Relaxed structures from a DFT study of these cases:
- the reaction C2H5O* → C2H4O + H* at a full inhibitor layer of ethanol (bound by EtOH → C2H5O* + ½ H2; 6.7 per nm²) on bare W(110)
- the reaction C2H5O* → C2H5* + O* at a full inhibitor layer of ethanol (bound by EtOH → C2H5O* + ½ H2; 6.7 per nm²) on bare W(110)
- the reaction C2H5O* → C2H4 + OH* at a full inhibitor layer of ethanol (bound by EtOH → C2H5O* + ½ H2; 6.7 per nm²) on bare W(110)

They can include metastable forms and reference structures, such as a clean host or a free molecule. Learned potentials proposed many of the starting structures, and made any amorphous part.

A slab (C18H46O9W84), relaxed in r2SCAN+rVV10 with the first 42 atoms held:
157
Lattice="12.9382 0 0 -5.9863 11.47 0 0 0 27.5" pbc="T T F"
W 3.862 0.273 6
W 11.586 0.819 6
W 6.373 1.365 6
W 1.159 1.912 6
W 8.883 2.458 6
W 3.669 3.004 6
W -1.545 3.55 6
W 6.179 4.096 6
W 0.965 4.643 6
W 8.69 5.189 6
W 3.476 5.735 6
W -1.738 6.281 6
W 5.986 6.827 6
W 0.772 7.374 6
W 8.497 7.92 6
W 3.283 8.466 6
W -1.931 9.012 6
W 5.793 9.558 6
W 0.579 10.104 6
W -4.635 10.651 6
W 3.09 11.197 6
W 0 0 8.235
W 7.724 0.546 8.235
W 2.51 1.092 8.235
W 10.235 1.639 8.235
W 5.021 2.185 8.235
W -0.193 2.731 8.235
W 7.531 3.277 8.235
W 2.317 3.823 8.235
W 10.042 4.37 8.235
W 4.828 4.916 8.235
W -0.386 5.462 8.235
W 7.338 6.008 8.235
W 2.124 6.554 8.235
W -3.09 7.101 8.235
W 4.635 7.647 8.235
W -0.579 8.193 8.235
W 7.145 8.739 8.235
W 1.931 9.285 8.235
W -3.283 9.832 8.235
W 4.441 10.378 8.235
W -0.772 10.924 8.235
W 8.894 2.469 10.44
W 6.185 4.1 10.439
W 3.866 0.275 10.488
W 11.58 0.817 10.487
W 6.366 1.371 10.461
W 1.156 1.916 10.47
W 3.665 3.017 10.509
W -1.548 3.548 10.482
W 0.959 4.646 10.486
W 8.707 5.203 10.464
W 3.481 5.748 10.487
W -1.73 6.29 10.485
W 5.987 6.827 10.469
W 0.762 7.378 10.473
W 8.507 7.924 10.48
W 3.288 8.46 10.466
W -1.932 9.011 10.486
W 5.777 9.529 10.522
W 0.571 10.087 10.462
W -4.635 10.65 10.469
W 3.091 11.185 10.472
W 7.707 0.55 12.522
W 0.065 0.057 12.632
W 2.428 1.041 12.647
W 7.525 3.281 12.589
W 9.967 4.375 12.606
W 4.896 4.914 12.644
W 7.315 6.022 12.597
W 2.187 6.503 12.582
W 7.127 8.704 12.625
W 10.221 1.676 12.712
W 5.123 2.212 12.673
W -0.278 2.706 12.651
W 2.351 3.759 12.69
W -0.333 5.457 12.705
W -3.111 7.132 12.708
W -0.504 8.165 12.665
W 1.921 9.314 12.67
W -3.17 9.86 12.659
W 4.296 10.382 12.675
W -0.804 10.959 12.686
W 4.669 7.707 12.906
H -2.173 5.719 13.717
O 3.194 5.18 14.062
O 6.76 10.122 14.197
O 10.265 0.277 14.312
O 5.114 0.902 14.311
O 2.611 2.341 14.299
O -0.103 4.049 14.334
O -3.378 8.535 14.316
O 0.788 8.73 14.373
O 4.666 7.713 14.83
H 6.97 1.347 15.09
H 1.063 6.82 15.095
H 2.392 11.366 15.055
H -1.998 3.901 15.152
H -4.606 10.939 15.228
H 0.943 1.623 15.255
H 2.441 7.932 15.289
H -1.593 8.378 15.333
C 9.392 0.116 15.431
C 5.96 1.09 15.446
C 1.353 7.848 15.358
C 7.449 10.332 15.442
C 1.9 2.092 15.517
C -0.945 3.894 15.479
C 3.164 5.185 15.507
C -2.658 8.538 15.546
H 9.1 2.222 15.733
H 4.165 3.309 15.684
H 6.083 6.471 15.661
H 6.459 8.174 15.679
H 0.254 10.462 15.695
H 5.238 4.695 15.814
H 2.166 4.852 15.795
H 3.289 6.22 15.811
C 5.645 7.465 15.819
H 7.806 9.368 15.803
H 3.082 0.343 15.897
H -0.754 2.903 15.906
H 5.6 1.965 15.995
H 1.672 3.046 15.996
H -0.843 5.963 16.037
H -3.178 6.494 15.968
H -2.751 9.532 16
H 3.727 10.692 15.975
H 12.17 0.476 16.074
C 4.249 4.316 16.08
C 9.396 1.343 16.313
C -0.015 11.325 16.305
C 2.703 1.208 16.445
C -0.692 4.983 16.493
C -3.207 7.467 16.464
C 6.545 10.988 16.451
H 10.384 1.523 16.738
H 8.693 7.673 16.732
H 5.681 10.358 16.661
C 0.926 8.158 16.778
H -0.989 11.141 16.76
H 3.557 1.732 16.873
H 0.325 4.939 16.889
H -0.159 8.186 16.892
H 8.689 1.215 17.137
H 1.335 9.108 17.121
H 0.72 11.429 17.108
H 4.164 4.285 17.17
C 5.075 7.61 17.218
H 2.072 0.863 17.267
H -1.388 4.884 17.329
H 4.543 8.559 17.318
H -2.618 7.411 17.384
H 1.312 7.37 17.432
H 7.084 11.149 17.388
H 4.382 6.807 17.471
H 5.886 7.594 17.951

A slab (C18H46O10W84), relaxed in r2SCAN+rVV10 with the first 42 atoms held:
158
Lattice="12.9382 0 0 -5.9863 11.47 0 0 0 27.5" pbc="T T F"
W 3.862 0.273 6
W 11.586 0.819 6
W 6.373 1.365 6
W 1.159 1.912 6
W 8.883 2.458 6
W 3.669 3.004 6
W -1.545 3.55 6
W 6.179 4.096 6
W 0.965 4.643 6
W 8.69 5.189 6
W 3.476 5.735 6
W -1.738 6.281 6
W 5.986 6.827 6
W 0.772 7.374 6
W 8.497 7.92 6
W 3.283 8.466 6
W -1.931 9.012 6
W 5.793 9.558 6
W 0.579 10.104 6
W -4.635 10.651 6
W 3.09 11.197 6
W 0 0 8.235
W 7.724 0.546 8.235
W 2.51 1.092 8.235
W 10.235 1.639 8.235
W 5.021 2.185 8.235
W -0.193 2.731 8.235
W 7.531 3.277 8.235
W 2.317 3.823 8.235
W 10.042 4.37 8.235
W 4.828 4.916 8.235
W -0.386 5.462 8.235
W 7.338 6.008 8.235
W 2.124 6.554 8.235
W -3.09 7.101 8.235
W 4.635 7.647 8.235
W -0.579 8.193 8.235
W 7.145 8.739 8.235
W 1.931 9.285 8.235
W -3.283 9.832 8.235
W 4.441 10.378 8.235
W -0.772 10.924 8.235
W 6.365 1.363 10.446
W 8.898 2.467 10.439
W 3.864 0.271 10.486
W 11.579 0.815 10.487
W 1.161 1.918 10.475
W 3.67 3.019 10.506
W -1.545 3.55 10.475
W 6.189 4.108 10.451
W 0.965 4.641 10.48
W 8.704 5.209 10.47
W 3.483 5.745 10.499
W -1.732 6.288 10.477
W 5.985 6.817 10.499
W 0.758 7.374 10.471
W 8.499 7.915 10.48
W 3.283 8.461 10.464
W -1.935 9.008 10.485
W 5.775 9.528 10.521
W 0.565 10.082 10.459
W -4.638 10.651 10.469
W 3.09 11.182 10.467
W 7.709 0.527 12.513
W 7.569 3.22 12.543
W 0.057 0.063 12.625
W -0.296 2.717 12.648
W 9.984 4.381 12.593
W 2.171 6.49 12.579
W 7.102 8.696 12.634
W -3.193 9.863 12.647
W 2.422 1.04 12.658
W 10.238 1.668 12.706
W 5.135 2.211 12.652
W 2.371 3.765 12.698
W 4.893 4.841 12.722
W -0.358 5.46 12.686
W 7.32 6.057 12.687
W -3.124 7.107 12.684
W -0.542 8.144 12.665
W 1.893 9.311 12.66
W 4.286 10.383 12.684
W -0.817 10.958 12.68
W 4.616 7.744 12.887
O 3.143 5.184 14.098
O 6.663 10.138 14.171
O 10.224 0.299 14.321
O 5.054 0.919 14.296
O 2.526 2.347 14.316
O -0.198 4.086 14.331
O -3.478 8.529 14.277
O 6.235 5.379 14.357
O 0.717 8.761 14.355
H 6.566 4.548 14.727
O 4.541 7.731 14.801
H 8.275 0.047 14.954
H 10.798 4.065 15.058
H 0.945 6.851 15.084
H 6.848 1.451 15.157
H 0.837 1.62 15.23
H -4.696 10.894 15.235
H 2.333 7.941 15.304
C 9.284 0.186 15.385
C -1.102 3.952 15.427
C 1.243 7.874 15.354
H -1.732 8.42 15.357
C 7.333 10.322 15.433
C 5.843 1.128 15.466
C 1.79 2.088 15.514
C 2.976 5.204 15.532
C -2.809 8.529 15.536
H 9.129 2.297 15.723
H 4.087 3.393 15.723
H 1.947 4.89 15.717
H 0.267 10.52 15.686
H -1.021 2.93 15.813
H 3.081 6.24 15.835
H 7.646 9.342 15.794
H 2.97 0.338 15.891
H -3.222 6.45 15.88
H 6.134 8.354 15.895
H 3.513 10.727 15.926
H 5.403 1.963 16.019
H 1.551 3.037 15.999
C 5.299 7.663 15.985
H -2.965 9.504 16.013
H 12.139 0.53 16.065
H -0.876 5.979 16.087
H 5.732 6.664 16.074
C 9.322 1.387 16.299
C 3.973 4.334 16.254
H 4.945 4.816 16.327
C -0.092 11.347 16.3
C 2.58 1.194 16.445
C -3.345 7.406 16.396
C 6.44 11.014 16.429
C -0.815 4.971 16.503
H 8.527 7.539 16.595
H 5.531 10.44 16.602
H -1.077 11.083 16.69
H 10.291 1.481 16.791
C 0.786 8.187 16.765
H -0.3 8.251 16.843
H 3.425 1.716 16.89
H 0.179 4.83 16.936
H 6.573 0.008 17.147
H 8.556 1.293 17.071
H 3.939 8.949 17.081
H 1.214 9.12 17.131
C 4.477 8.009 17.216
H 1.939 0.836 17.253
H 3.61 4.128 17.265
H -1.551 4.885 17.305
H -2.814 7.365 17.351
H 1.123 7.381 17.423
H 6.963 11.119 17.383
H 3.746 7.236 17.458
H 5.142 8.117 18.077
